Relaxed surfaces of Co2Be (I4/mmm)

Miller indices refer to the conventional cell with roughly a = 2.6 Å, c = 25.8 Å. A slab's termination, or an adsorbate's site, needn't be the most stable one. Unless it was free, the lattice is the bulk crystal's, which may come from another functional.

A (001) slab (6 Be and 12 Co atoms, net moment 0.1 μB), relaxed in r2SCAN with the first 11 atoms held:
18
Lattice="2.5626 0 0 0 2.5626 0 0 0 38.2002" pbc="T T F"
Be 0 0 12.064
Co 1.281 1.281 13.496
Co 0 0 15.099
Co 1.281 1.281 16.781
Co 0 0 18.384
Be 1.281 1.281 19.816
Co 0 0 21.043
Be 1.281 1.281 22.343
Co 0 0 23.643
Be 1.281 1.281 24.87
Co 0 0 26.302
Be 0 0 7.123
Co 1.281 1.281 8.23
Be 0 0 9.529
Co 1.281 1.281 10.835
Co 1.281 1.281 27.92
Co 0 0 29.607
Co 1.281 1.281 31.237

A (105) slab (30 Be and 60 Co atoms), relaxed in r2SCAN:
90
Lattice="2.5626 0 0 0 28.6381 0 0 0 25.4488" pbc="T T F"
Be 1.281 11.904 7.147
Be 0 26.223 7.147
Co 0 10.149 7.618
Co 1.281 24.468 7.618
Co 1.281 1.906 7.805
Co 0 16.225 7.805
Co 1.281 8.201 8.026
Be 1.281 14.158 8.024
Co 0 22.52 8.026
Be 0 28.477 8.024
Co 0 6.163 8.316
Co 1.281 20.482 8.316
Co 1.281 4.127 8.533
Co 0 18.446 8.533
Co 0 12.578 8.664
Co 1.281 26.897 8.664
Be 1.281 10.909 9.34
Be 0 25.228 9.34
Be 0 2.514 9.549
Be 1.281 16.833 9.549
Co 1.281 0.657 9.737
Co 0 14.976 9.737
Co 0 9.059 9.847
Co 1.281 23.378 9.847
Co 1.281 7.026 10.189
Co 0 21.345 10.189
Co 0 4.941 10.415
Be 1.281 13.171 10.386
Co 1.281 19.26 10.415
Be 0 27.49 10.386
Co 0 11.449 11.017
Co 1.281 25.768 11.017
Co 1.281 3.089 11.232
Co 0 17.408 11.232
Be 0 1.181 11.543
Be 1.281 15.501 11.543
Be 1.281 9.792 11.644
Be 0 24.111 11.644
Co 0 7.893 12.072
Co 0 13.793 12.096
Co 1.281 22.212 12.072
Co 1.281 28.112 12.096
Co 1.281 5.837 12.364
Co 0 20.156 12.364
Be 1.281 12.026 12.724
Be 0 26.345 12.724
Co 0 3.896 13.085
Co 1.281 18.215 13.085
Co 1.281 1.84 13.376
Co 0 10.259 13.353
Co 0 16.159 13.376
Co 1.281 24.578 13.353
Be 1.281 14.26 13.804
Be 0 28.579 13.804
Be 1.281 8.551 13.906
Be 0 22.87 13.906
Co 0 6.644 14.217
Co 1.281 20.963 14.217
Co 0 12.603 14.432
Co 1.281 26.922 14.432
Co 1.281 4.792 15.034
Co 0 19.111 15.034
Be 1.281 10.88 15.062
Be 0 25.199 15.062
Co 0 2.707 15.26
Co 1.281 17.026 15.26
Co 1.281 0.674 15.601
Co 0 14.993 15.601
Co 0 9.076 15.711
Co 1.281 23.395 15.711
Be 1.281 7.218 15.9
Be 0 21.537 15.9
Be 1.281 13.143 16.109
Be 0 27.462 16.109
Co 0 11.474 16.785
Co 1.281 25.793 16.785
Co 0 5.606 16.916
Co 1.281 19.925 16.916
Co 1.281 3.569 17.133
Co 0 17.889 17.133
Co 0 1.532 17.423
Be 1.281 9.893 17.424
Co 1.281 15.851 17.423
Be 0 24.212 17.424
Co 0 7.827 17.643
Co 1.281 22.146 17.643
Co 0 13.903 17.831
Co 1.281 28.222 17.831
Be 1.281 12.148 18.302
Be 0 26.467 18.302

A (103) slab (30 Be and 60 Co atoms), relaxed in r2SCAN with the first 30 atoms held:
90
Lattice="2.5626 0 0 0 26.7407 0 0 0 26.9297" pbc="T T F"
Co 1.281 0.14 11.792
Co 0 4.591 11.79
Co 0 13.51 11.792
Co 1.281 17.961 11.79
Be 1.281 9.476 11.919
Be 0 22.847 11.919
Co 1.281 2.686 12.556
Be 1.281 11.897 12.645
Co 0 16.057 12.556
Be 0 25.267 12.645
Co 0 7.737 12.735
Co 1.281 21.107 12.735
Be 0 0.947 13.372
Be 1.281 14.317 13.372
Co 1.281 5.833 13.501
Co 0 10.283 13.499
Co 0 19.203 13.501
Co 1.281 23.654 13.499
Co 0 3.854 14.245
Co 0 12.774 14.246
Co 1.281 17.224 14.245
Co 1.281 26.144 14.246
Be 1.281 8.74 14.373
Be 0 22.11 14.373
Co 1.281 1.95 15.011
Co 0 15.32 15.011
Be 1.281 11.16 15.1
Be 0 24.53 15.1
Co 0 7 15.189
Co 1.281 20.371 15.189
Be 1.281 10.846 7.199
Be 0 24.217 7.199
Co 0 9.154 7.947
Be 1.281 13.314 7.864
Co 1.281 22.525 7.947
Be 0 26.684 7.864
Be 0 2.385 8.611
Co 0 11.758 8.57
Be 1.281 15.755 8.611
Co 1.281 25.129 8.57
Co 1.281 7.26 8.685
Co 0 20.631 8.685
Co 1.281 0.868 9.297
Co 0 14.239 9.297
Co 0 5.302 9.391
Co 1.281 18.673 9.391
Be 1.281 10.21 9.497
Be 0 23.58 9.497
Co 1.281 3.402 10.109
Co 0 16.773 10.109
Be 1.281 12.632 10.194
Be 0 26.003 10.194
Co 0 8.459 10.298
Co 1.281 21.83 10.298
Be 0 1.673 10.912
Be 1.281 15.043 10.912
Co 1.281 6.543 11.038
Co 0 19.913 11.038
Co 0 11.021 11.056
Co 1.281 24.392 11.056
Be 0 0.197 15.821
Be 1.281 13.567 15.821
Co 1.281 5.117 16.012
Co 0 9.568 15.96
Co 0 18.488 16.012
Co 1.281 22.938 15.96
Co 0 3.111 16.721
Co 0 11.99 16.67
Co 1.281 16.482 16.721
Co 1.281 25.36 16.67
Be 1.281 8.059 16.788
Be 0 21.429 16.788
Co 1.281 1.182 17.472
Co 0 14.553 17.472
Be 1.281 10.4 17.59
Be 0 23.77 17.59
Co 0 6.41 17.727
Co 1.281 19.78 17.727
Be 1.281 12.74 18.175
Be 0 26.11 18.175
Co 1.281 4.398 18.325
Co 0 17.769 18.325
Co 0 8.69 18.567
Co 1.281 22.061 18.567
Co 0 2.41 19.045
Co 1.281 15.78 19.045
Co 0 11.286 19.334
Co 1.281 24.656 19.334
Co 1.281 0.301 19.725
Co 0 13.671 19.725

A (107) slab (30 Be and 60 Co atoms, net moment 2.1 μB), relaxed in r2SCAN:
90
Lattice="2.5626 0 0 0 31.269 0 0 0 24.515" pbc="T T F"
Be 0 31.143 7.08
Co 1.281 29.318 7.374
Co 0 13.827 7.487
Be 0 27.407 7.496
Be 1.281 11.796 7.591
Co 0 10.023 8.001
Co 1.281 25.646 7.961
Co 1.281 8.046 8.148
Co 0 23.671 8.112
Be 0 2.005 8.34
Co 1.281 3.965 8.266
Co 0 6.003 8.284
Co 0 19.608 8.262
Co 1.281 21.637 8.279
Be 1.281 17.683 8.384
Co 0 15.887 8.574
Co 1.281 0.326 8.675
Co 1.281 27.992 9.248
Be 0 29.874 9.165
Co 0 12.351 9.292
Be 1.281 14.182 9.29
Be 1.281 10.595 9.797
Be 0 26.201 9.763
Co 1.281 24.303 10.009
Co 0 8.681 10.052
Co 1.281 2.487 10.235
Co 0 4.559 10.234
Co 1.281 6.65 10.242
Co 0 18.119 10.247
Co 1.281 20.189 10.227
Co 0 22.285 10.242
Be 0 0.565 10.443
Be 1.281 16.191 10.423
Co 1.281 30.108 10.882
Co 0 14.482 10.952
Be 0 28.333 11.141
Be 1.281 12.682 11.161
Co 0 10.916 11.537
Co 1.281 26.557 11.496
Be 0 24.809 11.819
Be 1.281 9.179 11.892
Co 0 3.078 12.247
Co 0 7.271 12.205
Co 1.281 22.907 12.204
Co 1.281 1.013 12.31
Co 1.281 5.206 12.268
Co 0 16.646 12.311
Co 1.281 18.709 12.251
Co 0 20.844 12.264
Be 0 30.374 12.623
Be 1.281 14.744 12.696
Co 0 12.995 13.019
Co 1.281 28.637 12.978
Be 1.281 11.22 13.374
Be 0 26.871 13.354
Co 0 9.445 13.633
Co 1.281 25.07 13.563
Be 1.281 7.718 14.072
Be 0 23.362 14.092
Co 0 1.634 14.273
Co 1.281 3.725 14.281
Co 0 5.796 14.28
Co 1.281 17.268 14.273
Co 0 19.363 14.288
Co 1.281 21.433 14.268
Co 0 15.25 14.506
Co 1.281 30.872 14.463
Be 0 28.958 14.718
Be 1.281 13.352 14.752
Be 0 25.371 15.226
Co 1.281 27.202 15.223
Co 0 11.56 15.267
Be 1.281 9.679 15.35
Co 0 7.958 15.84
Co 1.281 23.666 15.941
Be 0 21.87 16.131
Co 1.281 2.281 16.231
Co 0 4.318 16.249
Be 1.281 6.279 16.175
Co 0 17.915 16.236
Co 1.281 19.945 16.253
Co 0 0.238 16.367
Co 1.281 15.882 16.403
Co 1.281 29.53 16.514
Co 0 13.907 16.554
Be 0 27.757 16.924
Be 1.281 12.146 17.019
Co 1.281 25.726 17.028
Co 0 10.235 17.141
Be 1.281 8.41 17.435

A (109) slab (36 Be and 72 Co atoms), relaxed in r2SCAN:
108
Lattice="2.5626 0 0 0 34.4659 0 0 0 23.9679" pbc="T T F"
Co 1.281 2.047 7.041
Co 0 15.567 7.002
Co 0 19.28 7.041
Co 1.281 32.8 7.002
Be 0 0.12 7.083
Be 1.281 17.353 7.083
Be 1.281 13.697 7.165
Be 0 30.93 7.165
Co 0 4.053 7.293
Be 1.281 9.882 7.267
Co 1.281 21.286 7.293
Be 0 27.115 7.267
Co 1.281 6.107 7.411
Co 0 11.804 7.378
Co 0 23.34 7.411
Co 1.281 29.037 7.378
Co 0 8.082 7.493
Co 1.281 25.315 7.493
Be 1.281 15.68 8.834
Be 0 32.913 8.834
Co 1.281 0.347 8.92
Co 0 13.897 8.909
Co 0 17.579 8.92
Co 1.281 31.13 8.909
Co 0 2.381 9.057
Co 0 10.268 9.081
Co 1.281 19.614 9.057
Co 1.281 27.501 9.081
Be 1.281 12.153 9.221
Be 0 29.386 9.221
Co 1.281 4.465 9.322
Be 1.281 8.413 9.34
Co 0 21.698 9.322
Be 0 25.646 9.34
Co 0 6.504 9.379
Co 1.281 23.737 9.379
Be 1.281 13.944 10.692
Be 0 31.177 10.692
Co 0 15.864 10.761
Co 1.281 33.097 10.761
Co 0 0.69 10.943
Co 1.281 17.923 10.943
Be 1.281 10.389 11.009
Co 0 12.183 10.951
Be 0 27.622 11.009
Co 1.281 29.416 10.951
Co 0 8.579 11.104
Co 1.281 25.812 11.104
Co 1.281 2.801 11.159
Co 0 20.034 11.159
Co 0 4.868 11.345
Be 1.281 6.816 11.254
Co 1.281 22.101 11.345
Be 0 24.049 11.254
Co 0 14.164 12.623
Co 1.281 31.397 12.623
Be 1.281 12.216 12.714
Be 0 29.449 12.714
Co 1.281 16.231 12.809
Co 0 33.464 12.809
Co 0 10.453 12.864
Co 1.281 27.686 12.864
Co 1.281 1.109 13.025
Co 0 6.849 13.016
Be 1.281 8.643 12.959
Co 0 18.342 13.025
Co 1.281 24.082 13.016
Be 0 25.876 12.959
Co 0 3.168 13.207
Co 1.281 20.401 13.207
Be 1.281 5.088 13.276
Be 0 22.321 13.276
Be 1.281 10.619 14.628
Co 0 12.528 14.589
Co 1.281 14.567 14.646
Be 0 27.852 14.628
Co 1.281 29.761 14.589
Co 0 31.8 14.646
Be 1.281 6.879 14.747
Be 0 24.112 14.747
Co 0 8.765 14.887
Co 0 16.651 14.911
Co 1.281 25.997 14.887
Co 1.281 33.884 14.911
Co 0 1.453 15.048
Co 1.281 18.686 15.048
Be 1.281 3.352 15.134
Co 0 5.135 15.059
Be 0 20.585 15.134
Co 1.281 22.368 15.059
Co 0 10.95 16.475
Co 1.281 28.183 16.475
Co 0 7.228 16.59
Co 1.281 12.925 16.557
Co 1.281 24.461 16.59
Co 0 30.158 16.557
Be 1.281 9.151 16.701
Co 0 14.979 16.675
Be 0 26.384 16.701
Co 1.281 32.212 16.675
Be 1.281 5.335 16.803
Be 0 22.568 16.803
Be 1.281 1.679 16.885
Co 1.281 16.985 16.927
Be 0 18.912 16.885
Co 0 34.218 16.927
Co 0 3.465 16.966
Co 1.281 20.698 16.966
